Relaxed point defects in RbTbS2 (R-3m)

Each is one defect in a periodic cell, named by the atoms that it adds and removes. Nearby atoms may have rearranged, and its site needn't be the most stable one. Unless it was free, the lattice is the bulk crystal's, which may come from another functional.

One S vacancy (Rb12S23Tb12, charge +2), relaxed in r2SCAN:
47
Lattice="-8.1584 2.3551 -7.6585 -2.0396 -8.2429 -7.6585 -10.198 1.1776 7.6585" pbc="T T T"
Rb -10.197 -5.885 -15.303
Tb -10.188 -3.279 -11.66
S -6.173 -5.924 -10.021
S -12.178 -2.375 -10.023
S -8.219 -2.38 -10.021
Rb -16.317 -4.687 -7.682
Rb -4.103 -4.726 -7.672
Rb -10.172 -1.159 -7.662
Rb -6.147 -1.186 -7.672
Rb -12.297 -4.67 -7.585
Rb -8.106 -4.678 -7.578
S -12.333 -0.052 -5.372
S -8.146 -7.07 -5.307
S -14.301 -3.544 -5.285
S -10.199 -3.516 -5.308
S -6.101 -3.52 -5.281
S -4.007 -7.103 -5.204
S -18.422 -3.567 -5.222
S -8.157 0.085 -5.203
Tb -10.435 1.043 -4.006
Tb -5.895 1.063 -4.003
Tb -14.22 -5.893 -3.807
Tb -10.169 -5.868 -3.831
Tb -6.112 -5.892 -3.823
Tb -16.334 -2.362 -3.809
Tb -12.273 -2.399 -3.81
Tb -4.081 -2.353 -3.789
Tb -8.162 -2.344 -3.823
Tb -14.337 1.172 -3.81
S -8.141 -4.698 -2.357
S -10.199 -1.122 -2.374
S -6.11 -1.111 -2.365
S -12.194 2.33 -2.375
S -12.229 -4.71 -2.341
S -14.297 -1.187 -2.348
S -2.033 -1.172 -2.346
S -16.314 2.368 -2.341
Rb -12.223 0.011 -0.054
Rb -10.179 -3.54 -0.024
Rb -6.149 -3.547 -0.023
Rb -4.052 0.016 -0.004
Rb -8.155 -0.066 0.074
S -12.235 -2.264 2.29
S -14.199 1.137 2.289
S -10.177 1.192 2.347
S -8.184 -2.366 2.373
Tb -10.175 -1.121 3.853

One S vacancy (Rb12S23Tb12, charge +1, atomic moments summing to 0.4 μB), loosely relaxed in r2SCAN:
47
Lattice="-8.1584 2.3551 -7.6585 -2.0396 -8.2429 -7.6585 -10.198 1.1776 7.6585" pbc="T T T"
Rb -10.198 -5.885 -15.306
Tb -10.193 -3.422 -11.562
S -6.142 -5.902 -10.017
S -12.209 -2.359 -10.025
S -8.184 -2.365 -10.018
Rb -16.318 -4.693 -7.673
Rb -12.241 -4.706 -7.651
Rb -4.091 -4.719 -7.668
Rb -10.182 -1.165 -7.664
Rb -6.134 -1.18 -7.668
Rb -8.161 -4.709 -7.647
S -8.155 -7.067 -5.313
S -4.048 -7.08 -5.256
S -18.387 -3.547 -5.269
S -14.281 -3.539 -5.303
S -10.201 -3.524 -5.313
S -6.114 -3.528 -5.301
S -12.253 -0.006 -5.317
S -8.158 0.038 -5.256
Tb -10.3 1.121 -3.905
Tb -6.023 1.131 -3.903
Tb -14.251 -5.89 -3.822
Tb -10.18 -5.874 -3.834
Tb -6.123 -5.891 -3.829
Tb -16.324 -2.357 -3.825
Tb -12.253 -2.379 -3.819
Tb -8.165 -2.354 -3.829
Tb -4.082 -2.353 -3.811
Tb -14.308 1.181 -3.819
S -12.234 -4.712 -2.351
S -8.148 -4.702 -2.353
S -14.286 -1.179 -2.354
S -2.037 -1.174 -2.353
S -10.2 -1.149 -2.362
S -6.111 -1.146 -2.366
S -12.216 2.343 -2.362
S -16.318 2.363 -2.351
Rb -10.186 -3.538 -0.014
Rb -6.125 -3.534 -0.004
Rb -12.238 0.002 -0.014
Rb -8.158 0 0.008
Rb -4.063 0.012 -0.004
S -12.233 -2.346 2.334
S -14.269 1.182 2.333
S -10.187 1.186 2.347
S -8.168 -2.352 2.355
Tb -10.189 -1.15 3.837

One Rb vacancy (Rb11S24Tb12, charge -1), relaxed in r2SCAN:
47
Lattice="-8.1584 2.3551 -7.6585 -2.0396 -8.2429 -7.6585 -10.198 1.1776 7.6585" pbc="T T T"
Tb -10.195 -3.548 -11.485
S -10.196 -5.89 -9.978
S -6.098 -5.894 -10.01
S -12.225 -2.332 -9.999
S -8.15 -2.338 -10.014
Rb -16.469 -4.711 -7.664
Rb -12.246 -4.684 -7.667
Rb -8.134 -4.698 -7.663
Rb -10.113 -1.043 -7.666
S -8.128 -7.067 -5.334
S -4.076 -7.065 -5.253
S -18.356 -3.531 -5.254
S -14.292 -3.534 -5.331
S -10.184 -3.51 -5.335
S -6.105 -3.526 -5.313
S -12.225 0.005 -5.309
S -8.154 0 -5.251
Tb -14.263 -5.898 -3.84
Tb -10.192 -5.887 -3.848
Tb -6.103 -5.891 -3.826
Tb -16.318 -2.362 -3.829
Tb -12.238 -2.365 -3.842
Tb -8.153 -2.344 -3.826
Tb -4.053 -2.346 -3.841
Tb -14.284 1.179 -3.843
Tb -10.185 1.183 -3.823
Tb -6.126 1.187 -3.828
S -12.229 -4.713 -2.422
S -8.155 -4.711 -2.356
S -2.026 -1.171 -2.407
S -16.312 2.359 -2.422
S -14.276 -1.179 -2.349
S -10.207 -1.194 -2.336
S -6.089 -1.181 -2.344
S -12.256 2.352 -2.337
Rb -10.271 -3.666 -0.008
Rb -14.207 -3.644 -0.007
Rb -6.113 -3.531 -0.003
Rb -12.252 -0.01 -0.001
Rb -8.137 -0.024 -0.007
Rb -3.918 0.001 -0.006
Rb -16.377 0.112 -0.008
S -12.231 -2.377 2.338
S -8.168 -2.373 2.33
S -14.293 1.188 2.339
S -10.185 1.184 2.313
Tb -10.197 -1.162 3.819

One Tb vacancy (Rb12S24Tb11, charge -3), relaxed in r2SCAN:
47
Lattice="-8.1584 2.3551 -7.6585 -2.0396 -8.2429 -7.6585 -10.198 1.1776 7.6585" pbc="T T T"
Tb -10.199 -3.534 -11.492
S -10.199 -5.894 -9.994
S -6.156 -5.883 -10.023
S -12.188 -2.356 -10.007
S -8.17 -2.397 -10.024
Rb -16.363 -4.695 -7.748
Rb -4.169 -4.704 -7.652
Rb -6.154 -1.267 -7.653
Rb -10.16 -1.097 -7.673
Rb -8.224 -4.754 -7.572
Rb -12.189 -4.732 -7.576
Rb -14.166 -1.119 -7.634
S -7.961 -7.164 -5.392
S -14.294 -3.53 -5.354
S -10.18 -3.324 -5.394
S -4.041 -7.078 -5.3
S -18.352 -3.534 -5.331
S -6.121 -3.537 -5.296
S -12.219 0.01 -5.267
S -8.144 0.032 -5.301
Tb -14.185 -5.885 -3.859
Tb -6.21 -5.901 -3.806
Tb -16.314 -2.358 -3.834
Tb -12.189 -2.434 -3.835
Tb -8.213 -2.437 -3.806
Tb -4.078 -2.36 -3.834
Tb -10.197 1.171 -3.832
Tb -6.115 1.171 -3.834
Tb -14.322 1.25 -3.832
S -14.293 -1.194 -2.401
S -2.035 -1.182 -2.371
S -6.091 -1.142 -2.35
S -12.43 -4.619 -2.276
S -10.192 -1.161 -2.308
S -16.331 2.138 -2.273
S -12.217 2.343 -2.312
S -7.959 -4.601 -2.241
Rb -12.168 -7.03 -0.095
Rb -10.203 -3.589 -0.091
Rb -12.346 -0.068 -0.034
Rb -3.985 -0.015 -0.016
Rb -8.148 0.047 0.083
S -10.396 1.058 2.233
S -12.261 -2.398 2.341
S -8.161 -2.38 2.302
S -14.324 1.17 2.34
Tb -10.14 -1.107 3.8

One Tb vacancy (Rb12S24Tb11, charge -2, atomic moments summing to 0.6 μB), relaxed in r2SCAN:
47
Lattice="-8.1584 2.3551 -7.6585 -2.0396 -8.2429 -7.6585 -10.198 1.1776 7.6585" pbc="T T T"
Tb -10.194 -3.538 -11.492
S -10.193 -5.889 -9.994
S -6.145 -5.887 -10.021
S -12.192 -2.356 -10.009
S -8.166 -2.39 -10.021
Rb -16.357 -4.699 -7.735
Rb -10.162 -1.105 -7.684
Rb -12.196 -4.729 -7.589
Rb -8.214 -4.747 -7.583
Rb -4.159 -4.707 -7.64
Rb -6.152 -1.258 -7.641
Rb -14.18 -1.127 -7.637
S -7.979 -7.16 -5.369
S -10.185 -3.336 -5.375
S -4.049 -7.074 -5.303
S -18.359 -3.54 -5.332
S -14.292 -3.523 -5.35
S -6.125 -3.543 -5.288
S -12.212 0.016 -5.281
S -8.148 0.027 -5.302
Tb -14.22 -5.884 -3.869
Tb -6.174 -5.903 -3.798
Tb -16.324 -2.366 -3.845
Tb -12.206 -2.402 -3.841
Tb -8.198 -2.402 -3.806
Tb -4.076 -2.359 -3.834
Tb -14.304 1.218 -3.825
Tb -10.19 1.18 -3.821
Tb -6.118 1.175 -3.833
S -14.3 -1.201 -2.387
S -2.03 -1.176 -2.377
S -6.095 -1.147 -2.351
S -12.413 -4.625 -2.3
S -7.98 -4.611 -2.268
S -10.201 -1.16 -2.318
S -16.327 2.149 -2.294
S -12.219 2.338 -2.314
Rb -12.178 -7.037 -0.084
Rb -10.202 -3.578 -0.076
Rb -12.331 -0.06 -0.029
Rb -3.996 -0.013 -0.027
Rb -8.151 0.037 0.067
S -12.259 -2.396 2.34
S -8.152 -2.38 2.312
S -10.372 1.07 2.26
S -14.321 1.171 2.34
Tb -10.158 -1.14 3.798

One interstitial S atom (Rb12S25Tb12, charge -2), relaxed in r2SCAN:
49
Lattice="-8.1584 2.3551 -7.6585 -2.0396 -8.2429 -7.6585 -10.198 1.1776 7.6585" pbc="T T T"
Tb -10.21 -3.597 -11.357
S -6.118 -5.889 -9.98
S -8.159 -2.355 -9.98
S -12.233 -2.317 -9.979
S -10.322 -5.962 -9.875
Rb -4.106 -4.767 -7.675
Rb -6.181 -1.174 -7.674
Rb -20.346 -4.682 -7.589
Rb -16.339 -4.689 -7.628
Rb -12.271 -4.659 -7.625
Rb -8.191 -4.73 -7.618
Rb -14.231 -1.151 -7.641
Rb -10.196 -1.186 -7.635
S -4.098 -7.128 -5.269
S -8.082 -7.046 -5.272
S -14.293 -3.547 -5.311
S -10.143 -3.476 -5.273
S -6.096 -3.52 -5.336
S -12.268 -0.016 -5.282
S -8.223 0.015 -5.268
S -18.38 -3.546 -5.224
Tb -3.946 -2.278 -3.974
Tb -14.259 -6.003 -3.926
Tb -12.238 -2.407 -3.851
Tb -14.323 1.204 -3.851
Tb -6.065 -5.844 -3.819
Tb -16.371 -2.386 -3.816
Tb -8.093 -2.332 -3.82
Tb -10.215 1.169 -3.821
Tb -10.1 -5.831 -3.702
Tb -6.178 1.199 -3.701
S -14.33 -1.209 -2.415
S -10.169 -1.236 -2.375
S -12.275 2.408 -2.374
S -12.231 -4.703 -2.328
S -8.035 -4.64 -2.283
S -6.085 -1.192 -2.321
S -16.307 2.358 -2.328
S -2.006 -1.159 -2.127
Rb -12.277 -0.024 -0.472
Rb -10.191 -3.561 0.031
Rb -8.13 -0.056 0.033
Rb -4.086 0.006 0.022
S -12.285 -2.821 2.325
S -8.178 -2.363 2.348
S -14.703 1.371 2.322
S -9.74 1.44 2.332
S -12.187 0.03 2.365
Tb -10.288 -1.103 3.733

One interstitial S atom (Rb12S25Tb12, charge -1, atomic moments summing to 0.7 μB), relaxed in r2SCAN:
49
Lattice="-8.1584 2.3551 -7.6585 -2.0396 -8.2429 -7.6585 -10.198 1.1776 7.6585" pbc="T T T"
Rb -10.183 -5.881 -15.262
Tb -10.224 -3.583 -11.404
S -6.136 -5.894 -9.995
S -8.173 -2.365 -9.997
S -12.233 -2.322 -9.985
S -10.291 -5.941 -9.919
Rb -4.129 -4.756 -7.664
Rb -6.184 -1.2 -7.665
Rb -16.322 -4.734 -7.612
Rb -12.279 -4.685 -7.648
Rb -8.19 -4.728 -7.62
Rb -14.238 -1.156 -7.637
Rb -10.202 -1.203 -7.63
S -4.103 -7.107 -5.277
S -8.119 -7.038 -5.258
S -18.402 -3.559 -5.275
S -14.293 -3.566 -5.308
S -10.156 -3.513 -5.259
S -6.094 -3.52 -5.306
S -12.263 -0.014 -5.296
S -8.207 -0.001 -5.277
Tb -12.242 -2.394 -3.862
Tb -3.95 -2.28 -3.921
Tb -14.315 1.194 -3.861
Tb -14.259 -5.93 -3.835
Tb -6.076 -5.849 -3.813
Tb -16.391 -2.397 -3.849
Tb -8.102 -2.34 -3.815
Tb -10.218 1.166 -3.827
Tb -6.176 1.181 -3.744
Tb -10.074 -5.817 -3.648
S -14.378 -1.235 -2.461
S -10.186 -1.221 -2.376
S -12.269 2.384 -2.374
S -12.237 -4.686 -2.306
S -8.052 -4.65 -2.255
S -6.088 -1.191 -2.328
S -16.298 2.343 -2.306
S -2.032 -1.173 -2.166
Rb -12.408 -0.106 -0.5
Rb -10.219 -3.529 0.045
Rb -8.153 -0.052 0.009
Rb -4.104 0.009 0.029
S -8.196 -2.353 2.35
S -11.842 0.241 2.276
S -12.327 -2.662 2.353
S -14.593 1.252 2.353
S -9.739 1.436 2.366
Tb -10.23 -1.136 3.816

One interstitial Rb atom (Rb13S24Tb12, charge +1), relaxed in r2SCAN:
49
Lattice="-8.1584 2.3551 -7.6585 -2.0396 -8.2429 -7.6585 -10.198 1.1776 7.6585" pbc="T T T"
Tb -10.214 -3.563 -11.46
S -10.221 -5.905 -9.969
S -6.153 -5.898 -10.034
S -12.242 -2.357 -9.975
S -8.184 -2.383 -10.036
Rb -4.104 -5.324 -7.764
Rb -6.661 -0.894 -7.765
Rb -8.154 -4.708 -7.655
Rb -20.358 -4.689 -7.628
Rb -16.319 -4.705 -7.647
Rb -12.2 -4.634 -7.63
Rb -14.315 -1.2 -7.624
Rb -10.268 -1.187 -7.622
S -8.135 -7.049 -5.306
S -14.278 -3.556 -5.31
S -18.384 -3.548 -5.296
S -10.173 -3.521 -5.308
S -6.12 -3.534 -5.271
S -12.245 -0.004 -5.299
S -4.09 -7.119 -5.246
S -8.209 0.016 -5.244
Tb -16.334 -2.367 -3.858
Tb -14.265 -5.879 -3.833
Tb -10.148 -5.859 -3.819
Tb -6.125 -5.884 -3.808
Tb -12.229 -2.366 -3.847
Tb -8.159 -2.366 -3.808
Tb -14.282 1.188 -3.848
Tb -10.22 1.165 -3.805
Tb -6.149 1.178 -3.803
Tb -4.068 -2.348 -3.66
S -14.287 -1.185 -2.459
S -12.205 -4.711 -2.368
S -10.184 -1.214 -2.357
S -16.299 2.385 -2.367
S -12.264 2.384 -2.357
S -8.14 -4.702 -2.328
S -6.124 -1.182 -2.317
S -2.005 -1.16 -2.296
Rb -11.665 0.33 -0.098
Rb -10.194 -3.538 0.01
Rb -4.123 -0.058 0.035
Rb -8.073 -0.009 0.029
Rb -14.246 -1.161 0.516
S -8.178 -2.348 2.348
S -12.218 -2.372 2.406
S -14.28 1.202 2.402
S -10.143 1.21 2.421
Tb -10.181 -1.172 3.826

One interstitial Tb atom (Rb12S24Tb13, charge +3), relaxed in r2SCAN:
49
Lattice="-8.1584 2.3551 -7.6585 -2.0396 -8.2429 -7.6585 -10.198 1.1776 7.6585" pbc="T T T"
Tb -10.238 -3.611 -11.497
S -6.167 -5.997 -10.105
S -8.274 -2.346 -10.104
S -10.224 -5.904 -10.016
S -12.24 -2.374 -10.016
Rb -4.136 -5.364 -7.856
Rb -6.712 -0.899 -7.857
Rb -16.294 -4.657 -7.678
Rb -8.171 -4.719 -7.703
Rb -20.344 -4.68 -7.632
Rb -12.21 -4.609 -7.62
Rb -14.333 -1.211 -7.595
Rb -10.312 -1.176 -7.598
S -5.974 -3.45 -5.462
S -8.122 -7.076 -5.299
S -4.092 -7.126 -5.289
S -18.362 -3.536 -5.301
S -10.189 -3.497 -5.299
S -8.216 0.018 -5.289
S -14.283 -3.491 -5.21
S -12.319 -0.048 -5.195
Tb -14.2 -5.864 -3.856
Tb -10.127 -5.847 -3.851
Tb -6.107 -5.926 -3.84
Tb -16.396 -2.403 -3.792
Tb -12.19 -2.385 -3.771
Tb -8.185 -2.328 -3.84
Tb -14.278 1.232 -3.771
Tb -10.234 1.156 -3.836
Tb -6.206 1.182 -3.839
Tb -4.044 -2.336 -3.488
S -12.188 -4.75 -2.38
S -8.083 -4.668 -2.419
S -10.133 -1.211 -2.364
S -6.135 -1.171 -2.358
S -16.326 2.417 -2.381
S -12.232 2.427 -2.364
S -1.978 -1.144 -2.32
S -14.287 -1.184 -1.896
Rb -11.657 0.334 -0.169
Rb -10.141 -3.541 -0.02
Rb -8.056 -0.028 0.038
Rb -4.134 -0.102 0.061
Tb -14.264 -1.171 0.839
S -12.357 -2.276 2.2
S -14.268 1.034 2.201
S -8.124 -2.383 2.45
S -10.133 1.214 2.373
Tb -10.137 -1.124 3.803

One interstitial Tb atom (Rb12S24Tb13, charge +2, atomic moments summing to 0.7 μB), loosely relaxed in r2SCAN:
49
Lattice="-8.1584 2.3551 -7.6585 -2.0396 -8.2429 -7.6585 -10.198 1.1776 7.6585" pbc="T T T"
Tb -10.239 -3.582 -11.504
S -6.166 -5.987 -10.093
S -8.261 -2.353 -10.085
S -10.22 -5.891 -10.007
S -12.245 -2.4 -9.999
Rb -4.13 -5.334 -7.833
Rb -6.683 -0.9 -7.84
Rb -8.176 -4.72 -7.69
Rb -16.303 -4.637 -7.678
Rb -20.341 -4.679 -7.641
Rb -12.212 -4.625 -7.621
Rb -14.308 -1.196 -7.619
Rb -10.314 -1.172 -7.615
S -6.043 -3.461 -5.465
S -8.119 -7.084 -5.298
S -4.091 -7.128 -5.301
S -18.356 -3.54 -5.29
S -10.196 -3.499 -5.292
S -8.218 0.027 -5.295
S -14.281 -3.506 -5.229
S -12.309 -0.043 -5.196
Tb -10.141 -5.861 -3.853
Tb -8.146 -2.332 -3.856
Tb -14.202 -5.875 -3.845
Tb -6.1 -5.907 -3.844
Tb -16.369 -2.389 -3.777
Tb -12.206 -2.381 -3.762
Tb -14.297 1.213 -3.766
Tb -10.226 1.165 -3.832
Tb -6.205 1.171 -3.826
Tb -4.034 -2.393 -3.561
S -12.186 -4.743 -2.372
S -8.102 -4.673 -2.414
S -10.125 -1.208 -2.372
S -6.124 -1.168 -2.352
S -16.325 2.414 -2.379
S -12.24 2.426 -2.367
S -1.987 -1.135 -2.306
S -14.287 -1.205 -1.928
Rb -11.686 0.311 -0.163
Rb -10.149 -3.533 -0.007
Rb -4.13 -0.112 0.034
Rb -8.062 -0.035 0.03
Tb -14.276 -1.141 0.887
S -12.294 -2.273 2.221
S -14.262 1.099 2.203
S -8.121 -2.391 2.437
S -10.143 1.209 2.362
Tb -10.181 -1.142 3.788

S in place of one Rb atom (Rb11S25Tb12, charge +1), relaxed in r2SCAN:
48
Lattice="-8.1584 2.3551 -7.6585 -2.0396 -8.2429 -7.6585 -10.198 1.1776 7.6585" pbc="T T T"
Tb -10.338 -3.483 -11.528
S -8.147 -2.463 -10.161
S -6.2 -5.856 -10.139
S -10.173 -5.839 -10.059
S -12.251 -2.322 -10
Rb -16.464 -4.711 -7.705
Rb -8.179 -4.689 -7.673
Rb -14.253 -1.189 -7.675
Rb -10.078 -1.106 -7.712
Rb -6.227 -1.064 -7.675
Rb -4.07 -4.823 -7.619
Rb -12.247 -4.701 -7.632
S -18.963 -3.662 -5.896
S -12.193 0.048 -5.391
S -8.151 -7.057 -5.318
S -6.162 -3.517 -5.323
S -8.218 -0.042 -5.27
S -4.194 -7.027 -5.225
S -14.188 -3.575 -5.171
S -10.271 -3.594 -5.185
Tb -12.168 -2.12 -3.956
Tb -4.11 -2.367 -3.862
Tb -6.223 1.092 -3.869
Tb -14.24 1.228 -3.87
Tb -14.394 -6.024 -3.827
Tb -10.124 -5.994 -3.764
Tb -6.151 -5.855 -3.795
Tb -8.177 -2.369 -3.812
Tb -10.184 1.258 -3.829
Tb -16.095 -2.253 -3.727
S -16.261 2.226 -2.47
S -6.131 -1.153 -2.357
S -2.064 -1.246 -2.414
S -10.23 -1.14 -2.351
S -8.167 -4.695 -2.31
S -14.178 -1.174 -2.314
S -12.256 2.365 -2.335
S -11.979 -5.421 -1.574
Rb -10.125 -3.37 0.013
Rb -8.149 0.038 -0.001
Rb -12.224 0.055 0.022
Rb -3.9 0.055 -0.046
S -11.872 -6.749 0.067
S -8.104 -2.412 2.331
S -12.274 -2.339 2.311
S -14.313 1.197 2.33
S -10.201 1.226 2.429
Tb -10.201 -1.209 3.796

S in place of one Rb atom (Rb11S25Tb12, charge +3), loosely relaxed in r2SCAN:
48
Lattice="-8.1584 2.3551 -7.6585 -2.0396 -8.2429 -7.6585 -10.198 1.1776 7.6585" pbc="T T T"
Tb -10.376 -3.554 -11.396
S -10.182 -6.01 -10.102
S -8.184 -2.481 -10.081
S -6.076 -5.872 -9.979
S -12.312 -2.372 -9.946
Rb -10.134 -1.126 -7.702
Rb -4.015 -4.912 -7.615
Rb -16.313 -4.758 -7.566
Rb -8.188 -4.805 -7.641
Rb -12.233 -4.739 -7.615
Rb -6.104 -1.302 -7.638
Rb -14.298 -1.177 -7.617
S -7.188 1.664 -6.28
S -18.589 -3.64 -5.438
S -6.212 -3.584 -5.264
S -14.29 -3.527 -5.29
S -10.144 -3.515 -5.305
S -12.192 0.006 -5.298
S -8.255 -7.152 -5.187
S -4.168 -7.125 -5.198
Tb -10.291 -5.853 -3.86
Tb -14.189 1.064 -3.908
Tb -14.228 -5.92 -3.833
Tb -6.177 -5.931 -3.799
Tb -12.199 -2.394 -3.837
Tb -4.138 -2.403 -3.834
Tb -16.169 -2.312 -3.733
Tb -8.175 -2.632 -3.635
Tb -5.902 1.156 -3.632
Tb -10.383 1.271 -3.65
S -12.245 -4.691 -2.406
S -10.134 -1.166 -2.431
S -6.193 -1.187 -2.399
S -2.086 -1.225 -2.405
S -8.223 -4.821 -2.254
S -14.24 -1.19 -2.321
S -12.345 2.308 -2.262
S -16.657 2.477 -2.036
S -18.1 2.872 -0.528
Rb -10.306 -3.568 -0.02
Rb -8.167 -0.052 0.026
Rb -3.981 -0.021 0.02
Rb -12.232 -0.08 0.051
S -12.319 -2.44 2.375
S -8.176 -2.375 2.442
S -14.285 1.144 2.407
S -10.195 1.105 2.374
Tb -10.346 -1.288 3.79

S in place of one Rb atom (Rb11S25Tb12, charge -1), relaxed in r2SCAN:
48
Lattice="-8.1584 2.3551 -7.6585 -2.0396 -8.2429 -7.6585 -10.198 1.1776 7.6585" pbc="T T T"
Tb -10.204 -3.51 -11.463
S -10.203 -5.87 -9.98
S -6.081 -5.881 -10.004
S -12.26 -2.298 -10
S -8.147 -2.329 -10.011
Rb -12.275 -4.663 -7.671
Rb -8.132 -4.709 -7.677
Rb -10.181 -1.131 -7.705
Rb -16.678 -4.735 -7.65
S -8.059 1.077 -7.022
S -8.116 -7.06 -5.355
S -14.303 -3.517 -5.353
S -10.17 -3.517 -5.348
S -6.131 -3.54 -5.323
S -12.216 0.018 -5.315
S -4.101 -7.027 -5.191
S -18.348 -3.462 -5.19
S -8.195 0.063 -5.207
Tb -14.261 -5.888 -3.871
Tb -10.212 -5.91 -3.881
Tb -12.234 -2.364 -3.871
Tb -4.079 -2.327 -3.861
Tb -14.295 1.183 -3.877
Tb -6.121 -5.872 -3.82
Tb -8.151 -2.422 -3.815
Tb -16.305 -2.328 -3.827
Tb -6.072 1.248 -3.821
Tb -10.278 1.254 -3.765
S -2.051 -1.172 -2.482
S -16.307 2.351 -2.488
S -12.228 -4.707 -2.447
S -8.187 -4.707 -2.354
S -14.235 -1.18 -2.374
S -10.178 -1.175 -2.376
S -6.125 -1.151 -2.377
S -12.314 2.382 -2.306
Rb -16.266 -0.038 -0.057
Rb -14.185 -3.677 -0.008
Rb -10.293 -3.66 -0.001
Rb -6.124 -3.509 -0.01
Rb -12.253 -0.001 -0.011
Rb -8.122 -0.012 -0.022
Rb -3.765 -0.03 -0.004
S -12.256 -2.36 2.325
S -8.168 -2.369 2.306
S -14.305 1.207 2.326
S -10.197 1.184 2.281
Tb -10.205 -1.168 3.816

S in place of one Rb atom (Rb11S25Tb12, charge -3), relaxed in r2SCAN:
48
Lattice="-8.1584 2.3551 -7.6585 -2.0396 -8.2429 -7.6585 -10.198 1.1776 7.6585" pbc="T T T"
Tb -10.195 -3.489 -11.458
S -6.108 -5.861 -9.997
S -8.158 -2.412 -9.959
S -12.275 -2.329 -9.991
S -10.202 -5.881 -9.923
S -8.126 1.118 -8.361
Rb -3.983 -4.871 -7.656
Rb -8.141 -4.705 -7.674
Rb -10.151 -1.088 -7.664
Rb -16.676 -4.702 -7.638
Rb -12.274 -4.69 -7.638
S -8.04 -7.049 -5.446
S -14.321 -3.498 -5.361
S -6.203 -3.577 -5.335
S -10.173 -3.5 -5.341
S -12.133 -0.03 -5.336
S -4.063 -7.062 -5.185
S -18.382 -3.514 -5.194
S -8.158 -0.041 -5.114
Tb -14.209 1.135 -3.956
Tb -14.322 -5.875 -3.879
Tb -10.151 -5.885 -3.891
Tb -4.142 -2.379 -3.941
Tb -6.118 -5.923 -3.807
Tb -12.235 -2.382 -3.843
Tb -16.346 -2.308 -3.822
Tb -8.158 -2.347 -3.776
Tb -10.158 1.174 -3.785
Tb -6.146 1.176 -3.798
S -2.42 -1.062 -2.569
S -15.908 2.473 -2.588
S -12.224 -4.698 -2.46
S -14.238 -1.192 -2.358
S -8.151 -4.708 -2.322
S -10.239 -1.218 -2.281
S -6.125 -1.183 -2.3
S -12.223 2.33 -2.316
Rb -6.12 -3.505 0.011
Rb -3.737 -0.014 0.021
Rb -16.338 0.055 0.004
Rb -10.304 -3.677 0.051
Rb -12.255 -0.007 0.056
Rb -8.176 -0.041 0.06
S -14.362 1.235 2.27
S -12.257 -2.364 2.398
S -8.169 -2.356 2.389
S -10.196 1.164 2.419
Tb -10.186 -0.926 4.49

S in place of one Rb atom (Rb11S25Tb12, charge +2, atomic moments summing to 0.7 μB), relaxed in r2SCAN:
48
Lattice="-8.1584 2.3551 -7.6585 -2.0396 -8.2429 -7.6585 -10.198 1.1776 7.6585" pbc="T T T"
Tb -10.366 -3.46 -11.501
S -6.209 -5.863 -10.151
S -8.155 -2.471 -10.166
S -10.16 -5.837 -10.1
S -12.256 -2.337 -9.993
Rb -16.293 -4.724 -7.708
Rb -8.189 -4.691 -7.682
Rb -14.267 -1.191 -7.66
Rb -10.097 -1.108 -7.707
Rb -6.227 -1.126 -7.665
Rb -12.224 -4.713 -7.631
Rb -4.147 -4.738 -7.596
S -18.972 -3.71 -6.034
S -12.217 0.073 -5.39
S -8.162 -7.06 -5.314
S -4.163 -7.03 -5.276
S -6.174 -3.531 -5.301
S -8.204 -0.045 -5.287
S -14.188 -3.562 -5.164
S -10.278 -3.604 -5.182
Tb -12.165 -2.098 -3.972
Tb -14.446 -6.028 -3.879
Tb -4.115 -2.381 -3.854
Tb -10.176 1.247 -3.855
Tb -10.104 -6.004 -3.803
Tb -6.145 -5.871 -3.809
Tb -8.195 -2.377 -3.817
Tb -6.22 1.02 -3.827
Tb -14.233 1.234 -3.833
Tb -16.076 -2.24 -3.695
S -2.072 -1.22 -2.41
S -10.231 -1.134 -2.366
S -16.279 2.257 -2.385
S -8.185 -4.714 -2.317
S -14.157 -1.161 -2.299
S -6.141 -1.186 -2.34
S -12.222 2.365 -2.348
S -12.025 -5.362 -1.487
Rb -3.955 0.055 -0.055
S -11.821 -6.749 -0.015
Rb -10.073 -3.3 0.024
Rb -8.16 0.044 0.002
Rb -12.2 0.051 0.021
S -12.267 -2.346 2.323
S -14.341 1.169 2.311
S -8.096 -2.387 2.379
S -10.203 1.226 2.45
Tb -10.212 -1.204 3.822

S in place of one Rb atom (Rb11S25Tb12, charge -2, atomic moments summing to 0.7 μB), relaxed in r2SCAN:
48
Lattice="-8.1584 2.3551 -7.6585 -2.0396 -8.2429 -7.6585 -10.198 1.1776 7.6585" pbc="T T T"
Tb -10.19 -3.513 -11.462
S -6.111 -5.876 -9.977
S -12.26 -2.352 -9.979
S -8.158 -2.402 -9.96
S -10.205 -5.888 -9.947
Rb -8.16 -4.713 -7.654
Rb -6.18 -1.065 -7.653
Rb -10.08 -1.018 -7.67
Rb -3.989 -4.84 -7.637
Rb -16.49 -4.689 -7.609
Rb -12.255 -4.695 -7.627
S -8.112 -7.058 -5.362
S -6.188 -3.57 -5.331
S -14.312 -3.523 -5.319
S -10.182 -3.518 -5.322
S -12.157 -0.024 -5.34
S -4.072 -7.069 -5.212
S -18.372 -3.537 -5.22
S -8.152 -0.025 -5.175
Tb -4.142 -2.397 -3.901
Tb -14.209 1.125 -3.908
Tb -14.303 -5.888 -3.808
Tb -10.177 -5.882 -3.82
Tb -6.117 -5.917 -3.802
Tb -12.234 -2.371 -3.834
Tb -16.349 -2.339 -3.808
Tb -8.165 -2.348 -3.788
Tb -10.17 1.173 -3.796
Tb -6.138 1.175 -3.798
S -15.954 2.402 -2.463
S -12.231 -4.668 -2.424
S -2.388 -1.135 -2.45
S -8.154 -4.708 -2.316
S -14.258 -1.193 -2.348
S -10.226 -1.209 -2.297
S -6.143 -1.186 -2.312
S -12.211 2.338 -2.317
S -18.261 2.479 -1.092
Rb -10.294 -3.673 0.05
Rb -6.121 -3.513 0.019
Rb -12.255 -0.009 0.043
Rb -3.923 0.022 0.033
Rb -8.186 -0.035 0.051
S -14.326 1.202 2.324
S -12.222 -2.344 2.411
S -8.192 -2.347 2.409
S -10.199 1.164 2.422
Tb -10.201 -1.034 4.185
